Relaxed surfaces of Sr3Zn2Bi4 (C2/m)

Miller indices refer to the conventional cell with roughly a = 17.4 Å, b = 4.8 Å, c = 7.5 Å, beta = 112.7°. A slab's termination, or an adsorbate's site, needn't be the most stable one. Unless it was free, the lattice is the bulk crystal's, which may come from another functional.

A (001) slab (8 Bi, 6 Sr and 4 Zn atoms), relaxed in r2SCAN+rVV10:
18
Lattice="4.7233 0 0 2.3616 8.5865 0 0 0 27.7523" pbc="T T F"
Sr 2.362 8.07 8.069
Bi 2.362 1.834 8.175
Bi 4.723 5.989 9.199
Sr 4.723 2.891 10.245
Zn 2.362 0.169 10.353
Zn 2.362 5.883 10.732
Bi 2.362 8.528 11.928
Bi 2.362 3.696 12.505
Sr 4.723 6.361 13.084
Sr 4.723 2.237 14.668
Bi 2.362 4.902 15.247
Bi 2.362 0.07 15.824
Zn 2.362 2.715 17.021
Zn 2.362 8.429 17.399
Sr 4.723 5.707 17.507
Bi 4.723 2.609 18.553
Bi 2.362 6.765 19.577
Sr 2.362 0.528 19.683

A (20-1) slab (16 Bi, 12 Sr and 8 Zn atoms), relaxed in r2SCAN+rVV10:
36
Lattice="9.2913 0 0 -2.4011 9.1363 0 0 0 28.6439" pbc="T T F"
Sr 0.057 0.016 7.934
Bi 1.52 5.289 9.139
Bi 2.861 0.752 9.151
Bi 7.55 2.186 9.542
Bi 6.458 6.401 9.573
Zn 0.999 2.723 10.139
Sr 4.405 3.641 10.079
Sr 3.222 8.135 10.087
Zn -0.185 7.266 10.162
Zn 2.335 5.509 11.856
Zn 3.545 0.921 11.985
Sr -1.076 4.597 12.062
Sr 0.109 0.036 12.154
Bi 6.312 1.621 12.259
Bi 5.111 6.264 12.294
Bi 1.785 2.914 12.938
Bi 0.559 7.471 12.966
Sr 4.711 3.677 14.292
Sr 3.461 8.238 14.352
Bi 7.613 4.444 15.678
Bi 6.387 9.001 15.706
Bi 3.061 5.651 16.35
Bi 4.261 1.158 16.385
Sr 1.173 2.743 16.49
Sr -0.043 7.319 16.582
Zn 7.028 1.858 16.659
Zn 5.837 6.406 16.788
Zn 0.283 0.056 18.505
Zn -0.935 4.649 18.482
Sr 4.949 3.78 18.557
Sr 3.767 8.274 18.565
Bi 3.023 0.593 19.102
Bi 1.714 5.514 19.071
Bi 7.712 2.027 19.493
Bi 6.651 6.626 19.505
Sr 1.224 2.763 20.71

A (10-1) slab (12 Bi, 9 Sr and 6 Zn atoms), relaxed in r2SCAN+rVV10 with the first 9 atoms held:
27
Lattice="4.7233 0 0 0 15.897 0 0 0 25.8925" pbc="T T F"
Bi 2.362 15.715 11.443
Zn 0 5.174 11.47
Sr 0 13.467 12.714
Bi 2.362 4.425 12.877
Sr 2.362 7.728 12.946
Bi 2.362 11.03 13.015
Sr 0 1.989 13.179
Zn 0 10.282 14.422
Bi 2.362 15.637 14.449
Bi 0 7.837 7.631
Sr 2.362 5.69 8.945
Bi 0 12.536 9.048
Sr 2.362 9.958 9.148
Sr 0 15.845 9.184
Bi 0 3.222 9.256
Zn 2.362 13.036 10.368
Zn 2.362 2.606 10.648
Bi 0 7.829 10.609
Zn 2.362 12.85 15.244
Bi 0 7.626 15.283
Zn 2.362 2.419 15.524
Bi 0 12.233 16.636
Sr 2.362 5.497 16.744
Sr 0 15.507 16.709
Bi 0 2.92 16.844
Sr 2.362 9.765 16.947
Bi 0 7.618 18.262

A (31-2) slab (16 Bi, 12 Sr and 8 Zn atoms), relaxed in r2SCAN+rVV10 with the first 18 atoms held:
36
Lattice="9.2913 0 0 3.4856 10.5723 0 0 0 25.2799" pbc="T T F"
Bi 1.676 5.051 10.561
Sr 7.037 9.935 10.632
Bi 6.428 6.352 10.937
Zn 9.141 7.187 11.036
Sr 8.091 3.561 11.209
Zn 10.526 10.508 11.382
Bi 0.462 0.77 11.482
Sr 3.339 7.76 11.787
Bi 5.215 2.071 11.857
Bi 9.766 8.613 13.423
Sr 2.351 2.924 13.493
Bi 5.227 9.913 13.798
Zn 4.455 0.176 13.898
Sr 6.89 7.122 14.071
Zn 5.84 3.496 14.244
Bi 8.553 4.331 14.343
Sr 7.944 0.748 14.648
Bi 4.014 5.632 14.719
Bi 3.028 1.411 7.878
Bi 7.752 2.85 7.922
Sr 8.415 6.079 8.076
Sr 3.512 10.522 8.153
Bi 5.214 7.507 8.405
Zn 1.08 3.06 8.602
Zn 2.546 7.041 8.849
Sr 4.652 4.015 8.998
Bi 9.926 9.016 8.962
Bi 5.055 1.667 16.318
Sr 10.329 6.668 16.282
Zn 3.144 3.643 16.431
Zn 4.609 7.624 16.678
Bi 9.767 3.177 16.875
Sr 2.177 0.161 17.127
Sr 6.566 4.604 17.204
Bi 7.228 7.833 17.358
Bi 11.953 9.272 17.402
